Relaxed surfaces of Zr4NbB8CdTlHg (P31m)

Miller indices refer to the conventional cell with roughly a = 5.5 Å, c = 24.1 Å. A slab's termination, or an adsorbate's site, needn't be the most stable one. Unless it was free, the lattice is the bulk crystal's, which may come from another functional.

A (0001) slab (48 B, 6 Cd, 6 Hg, 6 Nb, 6 Tl and 24 Zr atoms), relaxed in r2SCAN with the first 78 atoms held:
96
Lattice="5.5088 0 0 0 9.5416 0 0 0 39.1584" pbc="T T F"
Nb 1.859 0 12.523
Nb 4.58 1.61 12.523
Nb 1.825 3.161 12.523
Nb 4.613 4.771 12.523
Nb 1.825 6.38 12.523
Nb 4.58 7.932 12.523
B 0 0 14.039
B 2.754 4.771 14.039
B 3.675 0 14.051
B 0.917 1.588 14.051
B 2.754 1.59 14.058
B 0 3.181 14.058
B 3.671 3.182 14.051
B 0.92 4.771 14.051
B 0 6.361 14.058
B 3.671 6.359 14.051
B 0.917 7.953 14.051
B 2.754 7.951 14.058
Zr 1.835 0 15.821
Zr 4.591 1.589 15.821
Zr 1.837 3.181 15.821
Zr 4.59 4.771 15.821
Zr 1.837 6.36 15.821
Zr 4.591 7.952 15.821
B 0 0 17.599
B 3.672 0 17.6
B 0.918 1.59 17.6
B 2.754 1.59 17.599
B 0 3.181 17.599
B 3.673 3.18 17.6
B 0.918 4.771 17.6
B 2.754 4.771 17.599
B 0 6.361 17.599
B 3.673 6.361 17.6
B 0.918 7.951 17.6
B 2.754 7.951 17.599
Zr 1.836 0 19.376
Zr 4.591 1.59 19.376
Zr 1.836 3.181 19.376
Zr 4.591 4.771 19.376
Zr 1.836 6.361 19.376
Zr 4.591 7.951 19.376
B 0 0 21.151
B 3.672 0 21.152
B 0.918 1.59 21.152
B 2.754 1.59 21.15
B 0 3.181 21.15
B 3.673 3.18 21.152
B 0.918 4.771 21.152
B 2.754 4.771 21.151
B 0 6.361 21.15
B 3.673 6.361 21.152
B 0.918 7.951 21.152
B 2.754 7.951 21.15
Zr 1.837 0 22.924
Zr 4.59 1.591 22.924
Zr 1.836 3.18 22.924
Zr 4.591 4.771 22.924
Zr 1.836 6.361 22.924
Zr 4.59 7.951 22.924
B 0 0 24.695
B 3.672 0 24.704
B 0.919 1.591 24.704
B 2.754 1.59 24.701
B 0 3.181 24.701
B 3.673 3.18 24.704
B 0.917 4.771 24.704
B 2.754 4.771 24.695
B 0 6.361 24.701
B 3.673 6.362 24.704
B 0.919 7.951 24.704
B 2.754 7.951 24.701
Zr 1.823 0 26.402
Zr 4.597 1.579 26.402
Zr 1.843 3.192 26.402
Zr 4.577 4.771 26.402
Zr 1.843 6.35 26.402
Zr 4.597 7.963 26.402
Hg 2.838 1.784 7.181
Hg 0.085 3.184 7.192
Hg 5.233 6.281 7.194
Tl 0.001 0.007 10.093
Cd 2.755 1.563 10.119
Cd 0.002 3.183 10.125
Tl 2.758 4.765 10.095
Cd 0.011 6.383 10.118
Cd 2.758 7.948 10.134
Cd 5.504 0.024 28.966
Tl 2.747 1.588 29.033
Tl 5.508 3.179 29.04
Cd 2.763 4.749 28.971
Tl 0.006 6.355 29.023
Tl 2.754 7.944 29.007
Hg 0.038 9.158 31.847
Hg 2.697 5.004 31.889
Hg 2.792 8.049 32.19

A (10-10) slab (72 B, 9 Cd, 9 Hg, 9 Nb, 9 Tl and 36 Zr atoms), relaxed in r2SCAN with the first 48 atoms held:
144
Lattice="5.5088 0 0 0 24.1584 0 0 0 27.7335" pbc="T T F"
B 0.918 1.771 12.271
B 2.754 1.77 12.271
Zr 4.591 3.543 12.271
B 0.917 5.323 12.271
B 2.754 5.315 12.271
Zr 4.577 7.021 12.271
Cd 2.754 9.633 12.271
Hg 0.913 12.278 12.271
Tl 2.754 14.946 12.271
Nb 4.613 17.301 12.271
B 0.92 18.83 12.271
B 2.754 18.817 12.271
Zr 4.59 20.599 12.271
B 0.918 22.379 12.271
B 2.754 22.377 12.271
Zr 4.591 24.155 12.271
Zr 1.843 7.021 13.85
B 0 1.77 13.861
B 3.673 1.771 13.861
Zr 1.836 3.543 13.861
B 0 5.321 13.861
B 3.673 5.323 13.862
Tl 0 9.57 13.861
Hg 3.675 12.278 13.865
Cd 0 14.863 13.861
Nb 1.825 17.301 13.88
B 0 18.836 13.861
B 3.671 18.83 13.859
Zr 1.837 20.599 13.86
B 0 22.378 13.861
B 3.673 22.379 13.861
Zr 1.836 24.155 13.861
Hg 0.921 12.278 15.447
Nb 4.58 17.301 15.432
B 0.918 1.771 15.451
B 2.754 1.77 15.451
Zr 4.59 3.543 15.451
B 0.919 5.323 15.451
B 2.754 5.321 15.451
Zr 4.597 7.021 15.463
Tl 2.754 9.57 15.451
Cd 2.754 14.863 15.451
B 0.917 18.83 15.453
B 2.754 18.836 15.451
Zr 4.591 20.599 15.452
B 0.918 22.379 15.451
B 2.754 22.378 15.451
Zr 4.591 24.155 15.451
Hg 4.905 12.061 6.746
Cd 5.37 9.262 7.035
Zr 1.805 6.611 7.276
Tl 0.07 14.972 7.396
Zr 1.832 24.13 7.449
Zr 1.829 3.413 7.451
B 3.69 5.205 7.529
B 5.468 5.194 7.541
Zr 1.834 20.636 7.483
B 3.723 1.726 7.603
B 5.448 1.724 7.603
Nb 1.847 17.421 7.647
B 0.002 18.793 7.608
B 3.672 18.794 7.59
B 3.722 22.362 7.607
B 5.453 22.362 7.609
Hg 1.965 12.229 8.417
Tl 2.572 9.381 8.56
Zr 4.586 6.919 8.946
Cd 2.86 14.877 8.996
B 0.927 1.717 9.082
B 2.738 1.716 9.082
Zr 4.584 3.495 9.07
B 0.922 5.229 9.065
B 2.737 5.223 9.059
Nb 4.572 17.344 9.093
B 0.917 18.912 9.134
B 2.75 18.915 9.133
Zr 4.59 20.605 9.064
B 0.93 22.39 9.083
B 2.738 22.39 9.082
Zr 4.588 24.132 9.083
Hg 4.504 12.286 9.993
Tl 5.385 9.536 10.49
Zr 1.836 6.993 10.618
B 0.002 1.751 10.689
B 3.666 1.753 10.689
Zr 1.833 3.523 10.689
B 3.67 5.314 10.659
B 5.506 5.31 10.66
Cd 0.045 14.895 10.653
Nb 1.827 17.305 10.652
B 0.008 18.844 10.697
B 3.665 18.841 10.699
Zr 1.836 20.619 10.701
B 0.004 22.378 10.691
B 3.667 22.38 10.691
Zr 1.834 24.145 10.69
B 0.003 1.752 17.034
B 3.667 1.754 17.033
Zr 1.835 3.522 17.033
Nb 1.844 17.298 17.049
B 0.004 18.831 17.025
B 3.663 18.838 17.024
Zr 1.834 20.62 17.021
B 0.003 22.379 17.031
B 3.667 22.382 17.031
Zr 1.835 24.146 17.032
B 3.669 5.313 17.061
B 5.507 5.302 17.059
Zr 1.819 6.987 17.11
Tl 0.014 14.895 17.063
Cd 5.463 9.519 17.25
Hg 4.45 12.139 17.667
B 0.929 1.719 18.64
B 2.738 1.718 18.641
B 0.916 18.912 18.584
B 2.746 18.91 18.587
B 0.93 22.392 18.638
B 2.737 22.393 18.638
Zr 4.588 24.134 18.639
Zr 4.586 3.497 18.654
B 0.925 5.228 18.658
B 2.739 5.224 18.662
Zr 4.585 6.92 18.742
Nb 4.574 17.338 18.657
Zr 4.587 20.607 18.655
Cd 2.83 14.894 18.845
Tl 2.683 9.402 19.017
Hg 1.971 12.231 19.372
B 3.725 1.73 20.118
B 5.451 1.727 20.12
Nb 1.822 17.438 20.088
B 3.668 18.803 20.13
B 5.508 18.81 20.122
B 3.722 22.364 20.113
B 5.453 22.363 20.112
B 3.696 5.213 20.189
B 5.474 5.213 20.181
Cd 0.087 14.978 20.242
Zr 1.833 20.646 20.24
Zr 1.829 3.422 20.27
Zr 1.831 24.133 20.272
Zr 1.827 6.625 20.436
Tl 5.462 9.331 20.694
Hg 4.867 12.253 20.887

A (0001) slab (24 B, 3 Cd, 3 Hg, 3 Nb, 3 Tl and 12 Zr atoms), relaxed in r2SCAN with the first 36 atoms held:
48
Lattice="5.5088 0 0 -2.7544 4.7708 0 0 0 36.513" pbc="T T F"
Nb 1.859 0 12.523
Nb -0.929 1.61 12.523
Nb 1.825 3.161 12.523
B 0 0 14.039
B 3.675 0 14.051
B 0.917 1.588 14.051
B 2.754 1.59 14.058
B -1.837 3.182 14.051
B 0 3.181 14.058
Zr 1.835 0 15.821
Zr -0.918 1.589 15.821
Zr 1.837 3.181 15.821
B 0 0 17.599
B 3.672 0 17.6
B 0.918 1.59 17.6
B 2.754 1.59 17.599
B -1.836 3.18 17.6
B 0 3.181 17.599
Zr 1.836 0 19.376
Zr -0.918 1.59 19.376
Zr 1.836 3.181 19.376
B 0 0 21.151
B 3.672 0 21.152
B 0.918 1.59 21.152
B 2.754 1.59 21.15
B -1.836 3.18 21.152
B 0 3.181 21.15
Zr 1.837 0 22.924
Zr -0.918 1.591 22.924
Zr 1.836 3.18 22.924
B 0 0 24.695
B 3.672 0 24.704
B 0.919 1.591 24.704
B 2.754 1.59 24.701
B -1.836 3.18 24.704
B 0 3.181 24.701
Hg 3.664 0 7.26
Hg 0.922 1.597 7.26
Hg -1.832 3.174 7.26
Tl 0 0 10.139
Cd 2.754 1.59 10.106
Cd 0 3.181 10.106
Zr 1.831 0 26.398
Zr -0.915 1.585 26.398
Zr 1.839 3.185 26.398
Cd 0 0 28.944
Tl 2.754 1.59 29.048
Tl 0 3.181 29.048

A (20-23) slab (120 B, 15 Cd, 15 Hg, 15 Nb, 15 Tl and 60 Zr atoms), relaxed in r2SCAN with the first 133 atoms held:
240
Lattice="5.5088 0 0 2.7544 50.3921 0 0 0 29.6077" pbc="T T F"
B 3.672 2.394 11.703
B 5.509 2.386 11.701
B 2.754 41.675 11.729
B 6.426 41.669 11.729
Zr 7.345 47.227 11.715
B 2.754 20.101 11.973
B 6.427 20.102 11.973
Zr 1.836 25.658 11.96
Hg 0.921 9.516 12.15
Nb 1.825 14.776 12.074
Tl 2.754 31.888 12.147
Tl 5.509 37.494 12.149
Zr 1.823 4.022 12.186
Zr 4.591 43.366 12.231
B 3.673 48.929 12.219
B 5.509 48.928 12.219
B 3.671 16.248 12.488
B 5.509 16.253 12.492
Zr 4.591 21.805 12.478
B 3.673 27.365 12.465
B 5.509 27.362 12.465
Zr 4.59 0.236 12.723
B 2.754 45.071 12.735
B 6.427 45.072 12.735
Nb 7.367 39.752 12.818
Cd 5.509 6.526 12.927
Cd 2.754 11.992 12.888
Hg 6.429 34.483 12.92
Zr 1.837 17.945 12.992
B 2.754 23.506 12.982
B 6.427 23.507 12.982
Zr 1.843 28.989 12.959
B 0.919 1.942 13.229
B 2.754 1.94 13.228
B 5.509 41.206 13.249
Zr 4.591 46.775 13.24
B 3.675 41.218 13.252
B 5.509 19.649 13.498
B 3.673 19.65 13.498
Zr 4.591 25.206 13.485
Nb 4.58 14.336 13.562
Zr 4.597 3.574 13.7
Hg 3.668 9.063 13.679
Tl 5.509 31.436 13.672
Cd 2.754 36.962 13.65
B 2.754 48.476 13.744
B 6.427 48.477 13.744
Zr 7.344 42.915 13.755
B 0.917 15.795 14.017
B 2.754 15.802 14.016
Zr 1.836 21.353 14.002
B 2.754 26.904 13.988
B 6.426 26.913 13.991
Zr 4.59 50.176 14.247
B 3.672 44.621 14.26
B 5.509 44.619 14.26
Tl 2.754 6.014 14.434
Tl 5.509 11.621 14.437
Hg 3.675 34.034 14.437
Nb 4.58 39.295 14.361
Zr 4.591 17.492 14.518
B 3.673 23.055 14.507
B 5.509 23.054 14.506
Zr 4.577 28.541 14.473
B 3.673 1.491 14.752
B 5.509 1.488 14.752
B 2.754 40.772 14.779
B 6.426 40.767 14.775
Zr 7.345 46.323 14.765
B 2.754 19.198 15.022
B 6.427 19.199 15.023
Zr 1.836 24.754 15.01
Nb 1.859 13.878 15.105
Zr 1.843 3.116 15.246
Hg 0.921 8.61 15.208
Cd 2.754 31.045 15.215
Cd 5.509 36.511 15.175
Zr 4.591 42.463 15.279
B 3.672 48.026 15.269
B 5.509 48.025 15.269
B 3.675 15.344 15.539
B 5.509 15.332 15.536
Zr 4.591 20.902 15.527
B 3.673 26.461 15.516
B 5.509 26.459 15.515
Nb 7.334 38.854 15.849
B 2.754 44.168 15.785
B 6.427 44.169 15.785
Zr 7.346 49.725 15.772
Cd 2.754 11.089 15.938
Tl 5.509 5.563 15.959
Zr 1.835 17.041 16.042
B 2.754 22.602 16.031
B 6.427 22.604 16.031
Zr 1.843 28.092 15.987
Hg 6.422 33.581 15.966
B 0.917 1.039 16.278
B 2.754 1.031 16.275
B 3.671 40.314 16.304
B 5.509 40.32 16.304
Zr 4.591 45.872 16.289
B 3.672 18.747 16.548
B 5.509 18.746 16.547
Zr 4.59 24.303 16.534
Nb 4.58 13.421 16.649
Hg 3.675 8.161 16.724
Tl 5.509 30.533 16.722
Tl 2.754 36.139 16.724
Zr 4.577 2.667 16.76
Zr 7.346 42.011 16.805
B 2.754 47.573 16.793
B 6.427 47.574 16.794
B 2.754 26.007 17.039
B 6.427 26.01 17.039
B 0.917 14.893 17.062
B 2.754 14.898 17.066
Zr 1.836 20.45 17.052
B 3.673 43.717 17.31
B 5.509 43.716 17.31
Zr 4.59 49.273 17.297
Nb 4.613 38.397 17.392
Cd 2.754 5.171 17.502
Cd 5.509 10.637 17.462
Zr 4.597 27.634 17.533
Hg 3.675 33.128 17.495
Zr 4.591 16.59 17.566
B 3.672 22.152 17.556
B 5.509 22.151 17.556
B 3.673 0.587 17.803
B 5.509 0.585 17.802
B 2.754 39.851 17.823
B 6.429 39.863 17.827
Zr 7.345 45.42 17.814
Nb 4.623 16.188 7.705
Hg 5.246 10.636 7.808
B 2.747 17.497 7.997
B 6.422 17.512 7.999
Cd 5.717 13.411 8.321
Zr 4.595 19.353 8.42
Nb 4.623 41.138 8.454
B 2.751 42.463 8.735
B 6.422 42.475 8.739
B 2.701 20.969 9.018
B 6.48 20.973 9.018
Nb 1.838 15.728 9.083
Cd 5.737 38.299 9.136
Zr 4.593 44.326 9.171
Zr 4.591 22.729 9.383
B 3.675 17.228 9.508
B 5.513 17.228 9.521
Hg 6.13 35.314 9.495
Tl 2.836 12.88 9.699
Nb 7.355 40.691 9.825
B 2.699 45.939 9.783
B 6.482 45.943 9.786
Zr 1.84 18.868 9.914
B 2.695 24.387 10.036
B 6.486 24.391 10.037
B 3.675 42.199 10.248
Zr 4.59 47.708 10.156
B 5.514 42.192 10.261
Hg 3.792 9.889 10.419
B 3.687 20.581 10.438
B 5.494 20.58 10.439
Zr 4.589 26.083 10.399
Cd 2.869 37.888 10.438
Nb 4.589 15.24 10.518
Cd 5.382 32.567 10.551
Zr 7.347 43.834 10.666
B 6.49 49.348 10.809
B 8.2 49.349 10.808
Zr 1.837 22.263 10.929
Hg 3.337 34.954 10.866
B 0.915 16.714 10.996
B 2.764 16.711 11.002
B 2.717 27.799 11.02
B 6.466 27.797 11.017
Tl 2.759 7.047 11.095
Zr 1.835 0.725 11.162
Zr 4.601 29.251 11.198
B 3.687 45.551 11.201
B 5.493 45.551 11.201
Cd 5.541 12.454 11.34
Nb 4.574 40.217 11.256
B 3.687 23.947 11.437
B 5.494 23.947 11.437
Zr 4.591 18.419 11.491
Zr 1.841 23.829 18.044
Nb 1.829 13.048 18.085
B 2.739 18.293 18.088
B 6.442 18.292 18.089
Zr 1.833 2.19 18.308
Cd 5.449 35.485 18.266
B 3.688 47.088 18.322
B 5.496 47.088 18.322
Tl 2.763 30.172 18.427
Zr 4.59 41.554 18.361
B 3.676 14.382 18.503
B 5.5 14.39 18.493
Zr 4.592 19.974 18.59
B 3.679 25.536 18.569
B 5.514 25.53 18.564
B 2.692 43.287 18.715
B 6.486 43.285 18.718
Hg 5.92 7.764 18.814
Zr 7.349 48.804 18.844
Zr 1.838 16.137 19.115
B 2.744 21.653 19.084
B 6.444 21.652 19.084
Zr 1.818 27.121 19.08
Tl 5.551 4.713 19.249
Tl 2.675 10.158 19.219
B 0.933 0.073 19.317
B 2.755 0.07 19.311
Zr 4.589 44.94 19.376
B 3.727 17.842 19.484
B 5.449 17.841 19.48
Zr 4.601 23.352 19.604
Hg 5.781 32.608 19.713
B 2.698 46.682 19.74
B 6.485 46.681 19.74
Zr 4.609 1.712 19.831
Cd 5.57 29.621 20.006
Hg 3.115 7.101 20.14
Zr 1.839 19.51 20.144
B 2.763 25.009 20.074
B 6.452 25.011 20.08
Zr 4.593 48.284 20.357
B 3.729 21.24 20.506
B 5.458 21.236 20.503
Zr 4.631 26.634 20.609
Tl 2.74 4.122 20.828
B 6.466 50.07 20.786
B 8.238 50.077 20.787
Zr 1.844 22.828 21.12
Zr 1.866 0.985 21.355
Tl 2.81 28.97 21.442
B 3.722 24.6 21.548
B 5.496 24.611 21.54
Zr 1.888 25.906 22.125

A (20-23) slab (120 B, 15 Cd, 15 Hg, 15 Nb, 15 Tl and 60 Zr atoms), relaxed in r2SCAN with the first 133 atoms held:
240
Lattice="5.5088 0 0 2.7544 50.3921 0 0 0 29.6338" pbc="T T F"
B 0.919 1.942 11.741
B 2.754 1.94 11.74
B 3.675 41.218 11.765
B 5.509 41.206 11.761
Zr 4.591 46.775 11.752
B 5.509 19.649 12.01
B 3.673 19.65 12.01
Zr 4.591 25.206 11.997
Nb 4.58 14.336 12.074
Zr 4.597 3.574 12.212
Hg 3.668 9.063 12.191
Tl 5.509 31.436 12.184
Cd 2.754 36.962 12.163
Zr 7.344 42.915 12.267
B 2.754 48.476 12.256
B 6.427 48.477 12.256
B 0.917 15.795 12.529
B 2.754 15.802 12.529
Zr 1.836 21.353 12.515
B 2.754 26.904 12.5
B 6.426 26.913 12.503
B 3.672 44.621 12.773
B 5.509 44.619 12.772
Zr 4.59 50.176 12.759
Tl 2.754 6.014 12.947
Tl 5.509 11.621 12.949
Hg 3.675 34.034 12.949
Nb 4.58 39.295 12.874
Zr 4.591 17.492 13.03
B 3.673 23.055 13.019
B 5.509 23.054 13.018
Zr 4.577 28.541 12.985
B 3.673 1.491 13.265
B 5.509 1.488 13.265
B 2.754 40.772 13.291
B 6.426 40.767 13.287
Zr 7.345 46.323 13.277
B 2.754 19.198 13.535
B 6.427 19.199 13.535
Zr 1.836 24.754 13.523
Nb 1.859 13.878 13.618
Hg 0.921 8.61 13.72
Cd 2.754 31.045 13.727
Cd 5.509 36.511 13.687
Zr 1.843 3.116 13.759
Zr 4.591 42.463 13.791
B 3.672 48.026 13.781
B 5.509 48.025 13.781
B 5.509 15.332 14.048
Zr 4.591 20.902 14.039
B 3.673 26.461 14.028
B 5.509 26.459 14.027
B 3.675 15.344 14.052
B 2.754 44.168 14.297
B 6.427 44.169 14.298
Zr 7.346 49.725 14.285
Cd 2.754 11.089 14.45
Nb 7.334 38.854 14.361
Tl 5.509 5.563 14.471
B 2.754 22.602 14.543
B 6.427 22.604 14.544
Zr 1.843 28.092 14.499
Hg 6.422 33.581 14.478
Zr 1.835 17.041 14.554
B 0.917 1.039 14.79
B 2.754 1.031 14.788
B 3.671 40.314 14.816
B 5.509 40.32 14.816
Zr 4.591 45.872 14.802
Zr 4.59 24.303 15.047
B 3.672 18.747 15.06
B 5.509 18.746 15.059
Hg 3.675 8.161 15.237
Nb 4.58 13.421 15.161
Tl 5.509 30.533 15.234
Tl 2.754 36.139 15.236
Zr 4.577 2.667 15.272
Zr 7.346 42.011 15.318
B 2.754 47.573 15.306
B 6.427 47.574 15.306
B 0.917 14.893 15.575
B 2.754 14.898 15.578
Zr 1.836 20.45 15.564
B 2.754 26.007 15.552
B 6.427 26.01 15.552
B 3.673 43.717 15.822
B 5.509 43.716 15.822
Zr 4.59 49.273 15.81
Nb 4.613 38.397 15.905
Cd 2.754 5.171 16.014
Cd 5.509 10.637 15.975
Zr 4.597 27.634 16.046
Hg 3.675 33.128 16.007
Zr 4.591 16.59 16.078
B 3.672 22.152 16.068
B 5.509 22.151 16.068
B 3.673 0.587 16.316
B 5.509 0.585 16.314
B 2.754 39.851 16.335
B 6.429 39.863 16.339
Zr 7.345 45.42 16.327
Nb 1.825 12.981 16.649
B 2.754 18.294 16.584
B 6.427 18.295 16.585
Zr 1.837 23.851 16.572
Cd 5.509 35.607 16.737
Zr 1.843 2.219 16.786
Hg 0.913 7.708 16.765
Tl 2.754 30.081 16.759
Zr 4.59 41.56 16.842
B 3.673 47.122 16.831
B 5.509 47.121 16.83
B 3.671 14.44 17.103
B 5.509 14.447 17.103
Zr 4.591 19.998 17.089
B 5.509 25.549 17.075
B 3.672 25.558 17.077
B 2.754 43.264 17.347
B 6.427 43.266 17.347
Zr 7.345 48.821 17.334
Nb 7.334 37.94 17.448
Tl 5.509 4.659 17.521
Tl 2.754 10.266 17.523
Hg 6.429 32.679 17.524
Zr 1.837 16.137 17.605
B 2.754 21.699 17.593
B 6.427 21.7 17.593
Zr 1.823 27.186 17.559
B 0.919 0.136 17.839
B 2.754 0.133 17.839
B 3.671 39.412 17.862
B 5.509 39.417 17.865
Zr 4.591 44.968 17.851
Nb 1.864 15.747 7.725
B 3.675 17.062 8.022
B 5.508 17.068 8.041
Tl 2.86 12.967 8.229
Zr 1.842 18.905 8.452
Nb 7.383 40.688 8.488
B 3.669 42.019 8.778
B 5.504 41.997 8.775
Nb 4.604 15.294 9.13
B 3.723 20.526 9.054
B 5.454 20.524 9.053
Cd 2.95 37.865 9.107
Zr 7.349 43.871 9.21
Hg 3.952 10.168 9.264
Hg 3.232 34.984 9.304
Zr 1.836 22.279 9.418
B 0.92 16.786 9.545
B 2.757 16.782 9.549
Cd 5.652 12.514 9.768
B 3.727 45.487 9.822
B 5.453 45.484 9.822
Nb 4.582 40.226 9.86
Zr 4.592 18.424 9.951
B 3.73 23.939 10.074
B 5.449 23.936 10.072
Hg 1.146 9.105 10.246
Zr 7.344 47.256 10.194
B 2.757 41.738 10.301
B 6.428 41.732 10.286
Zr 1.835 25.635 10.437
Tl 2.72 32.089 10.434
Tl 5.617 37.411 10.43
B 2.739 20.133 10.476
B 6.441 20.132 10.475
Nb 1.824 14.813 10.569
Zr 4.595 43.377 10.703
B 3.737 48.898 10.847
B 5.445 48.897 10.845
B 3.667 16.276 11.029
B 5.519 16.282 11.041
Zr 4.59 21.812 10.967
B 3.709 27.347 11.053
B 5.471 27.352 11.061
Hg 6.191 34.483 11.14
Zr 4.587 0.277 11.202
B 2.739 45.099 11.239
B 6.442 45.098 11.239
Cd 5.453 6.611 11.307
Zr 1.849 28.809 11.273
Nb 7.351 39.747 11.312
Cd 2.713 12.053 11.386
Zr 1.836 17.972 11.528
B 2.74 23.497 11.473
B 6.441 23.497 11.473
B 3.688 17.842 18.125
B 5.494 17.841 18.125
Zr 4.594 23.374 18.081
Nb 4.619 12.608 18.154
Cd 2.628 35.099 18.338
Zr 4.586 1.739 18.364
Zr 7.347 41.104 18.399
B 2.741 46.635 18.358
B 6.442 46.635 18.359
B 0.931 13.942 18.536
B 2.746 13.94 18.519
Cd 5.459 29.635 18.46
Zr 1.838 19.522 18.625
B 2.756 25.077 18.601
B 6.432 25.082 18.607
B 3.733 42.833 18.752
B 5.448 42.834 18.752
Zr 4.594 48.35 18.881
Hg 3.055 7.243 19
Cd 5.33 9.423 18.999
Zr 4.591 15.687 19.148
B 3.688 21.199 19.121
B 5.498 21.198 19.12
Zr 4.574 26.657 19.119
Hg 3.803 32.356 19.197
Tl 2.759 4.246 19.337
B 2.752 50.006 19.348
Zr 7.344 44.489 19.412
B 6.44 50.01 19.355
B 0.974 17.392 19.521
B 2.696 17.393 19.52
Zr 1.844 22.896 19.64
B 3.73 46.229 19.776
B 5.452 46.229 19.777
Zr 1.844 1.252 19.869
B 3.693 24.551 20.116
B 5.514 24.551 20.111
Tl 2.705 29.237 20.088
Zr 4.592 19.054 20.182
Zr 7.346 47.83 20.393
Hg 5.691 6.628 20.482
B 2.704 20.782 20.542
B 6.482 20.785 20.542
Cd 5.512 3.657 20.71
Zr 1.873 26.172 20.655
B 3.709 49.612 20.821
B 5.481 49.619 20.829
Zr 4.597 22.37 21.157
Zr 4.621 0.526 21.391
Tl 5.44 28.495 21.517
B 2.734 24.149 21.577
B 6.471 24.142 21.579
Zr 4.629 25.438 22.164

A (10-11) slab (72 B, 9 Cd, 9 Hg, 9 Nb, 9 Tl and 36 Zr atoms), relaxed in r2SCAN with the first 73 atoms held:
144
Lattice="5.5088 0 0 2.7544 24.625 0 0 0 30.6373" pbc="T T F"
Zr 7.346 19.593 11.716
B 3.673 3.99 11.877
B 5.509 3.988 11.876
B 3.673 21.339 12.06
B 5.509 21.337 12.06
Zr 1.843 5.658 12.194
Tl 2.754 13.739 12.18
Zr 7.345 23.081 12.404
Nb 4.613 16.049 12.637
B 0.918 0.197 12.748
B 2.754 0.196 12.748
Tl 5.509 8.156 12.699
B 2.754 17.537 12.93
B 6.429 17.548 12.933
Zr 4.59 1.936 13.091
Hg 3.675 10.812 13.228
Zr 4.59 19.285 13.276
B 0.919 3.682 13.436
B 2.754 3.68 13.436
B 2.754 21.029 13.62
B 6.427 21.03 13.62
Cd 5.509 13.349 13.724
Zr 4.597 5.346 13.777
Zr 4.591 22.773 13.964
Nb 1.825 15.737 14.216
Tl 2.754 7.848 14.259
B 2.754 24.513 14.308
B 6.427 24.514 14.308
B 3.671 17.241 14.491
B 5.509 17.247 14.494
Zr 1.837 1.628 14.652
Hg 6.429 10.506 14.78
Zr 7.346 18.977 14.835
B 3.672 3.374 14.996
B 5.509 3.365 14.995
B 3.673 20.722 15.181
B 5.509 20.721 15.18
Zr 1.823 5.04 15.325
Cd 2.754 13.04 15.284
Zr 7.345 22.465 15.524
Nb 4.58 15.436 15.738
Cd 5.509 7.602 15.831
B 3.673 24.206 15.869
B 5.509 24.205 15.868
B 2.754 16.938 16.054
B 6.426 16.932 16.055
Zr 4.59 1.32 16.212
Hg 3.668 10.197 16.344
Zr 4.591 18.668 16.397
B 0.919 3.066 16.557
B 2.754 3.063 16.556
B 2.754 20.413 16.74
B 6.427 20.414 16.74
Zr 4.597 4.734 16.874
Tl 5.509 12.814 16.861
Zr 4.591 22.156 17.085
Nb 1.859 15.125 17.317
Tl 2.754 7.232 17.379
B 2.754 23.897 17.428
B 6.427 23.898 17.429
B 3.675 16.624 17.613
B 5.509 16.612 17.611
Zr 1.836 1.012 17.772
Hg 6.429 9.888 17.908
Zr 7.344 18.361 17.956
B 3.673 2.758 18.116
B 5.509 2.755 18.116
B 3.672 20.106 18.301
B 5.509 20.105 18.3
Cd 2.754 12.424 18.405
Zr 1.843 4.421 18.457
Zr 7.345 21.848 18.645
Nb 4.58 14.813 18.896
Tl 5.85 14.545 7.7
Nb 7.368 17.044 8.124
Hg 6.107 11.593 8.198
B 3.686 18.404 8.329
B 5.52 18.405 8.342
Zr 7.352 20.246 8.579
Cd 3.021 14.249 8.996
B 3.727 21.928 9.038
B 5.455 21.926 9.04
Tl 5.524 8.748 9.232
Zr 7.345 23.705 9.234
Nb 4.608 16.697 9.529
B 0.978 0.799 9.732
B 2.693 0.797 9.732
Hg 3.337 11.326 9.663
Zr 4.587 2.53 9.932
B 2.763 18.228 9.865
B 6.436 18.235 9.863
Zr 4.596 19.915 10.119
B 0.951 4.297 10.391
B 2.719 4.287 10.395
Zr 4.577 5.765 10.462
B 2.741 21.668 10.488
B 6.444 21.669 10.487
Cd 5.546 13.928 10.704
Zr 4.591 23.391 10.823
Cd 2.794 8.54 10.902
Nb 7.337 16.371 11.054
B 3.687 0.493 11.165
B 5.494 0.493 11.165
B 3.67 17.861 11.388
B 5.52 17.866 11.388
Zr 1.835 2.26 11.505
Hg 6.275 11.084 11.474
Tl 5.482 6.947 19.042
B 3.67 23.577 18.982
B 5.513 23.575 18.981
B 6.425 16.385 19.148
B 2.749 16.378 19.151
Zr 4.594 0.682 19.319
Zr 4.589 18.038 19.554
B 0.922 2.435 19.683
B 2.758 2.43 19.679
B 2.739 19.804 19.878
B 6.441 19.803 19.879
Zr 4.575 4.068 20.054
Hg 3.269 9.675 20.108
Cd 5.48 12.089 20.078
Zr 4.591 21.52 20.22
Nb 1.808 14.614 20.297
B 3.666 15.952 20.63
B 5.506 15.968 20.629
B 2.744 23.237 20.555
B 6.442 23.237 20.555
Cd 2.807 6.659 20.718
Zr 1.843 0.359 20.914
Zr 7.345 17.759 21.104
B 3.69 2.057 21.234
B 5.512 2.053 21.228
B 3.725 19.489 21.316
B 5.452 19.486 21.314
Hg 6.019 9.374 21.385
Zr 1.861 3.728 21.603
Zr 7.344 21.206 21.818
B 3.729 22.965 22.008
B 5.457 22.963 22.009
Tl 5.532 6.254 22.264
Zr 7.35 24.607 22.475
B 0.958 1.79 22.734
B 2.734 1.799 22.729
Zr 4.626 3.147 23.181
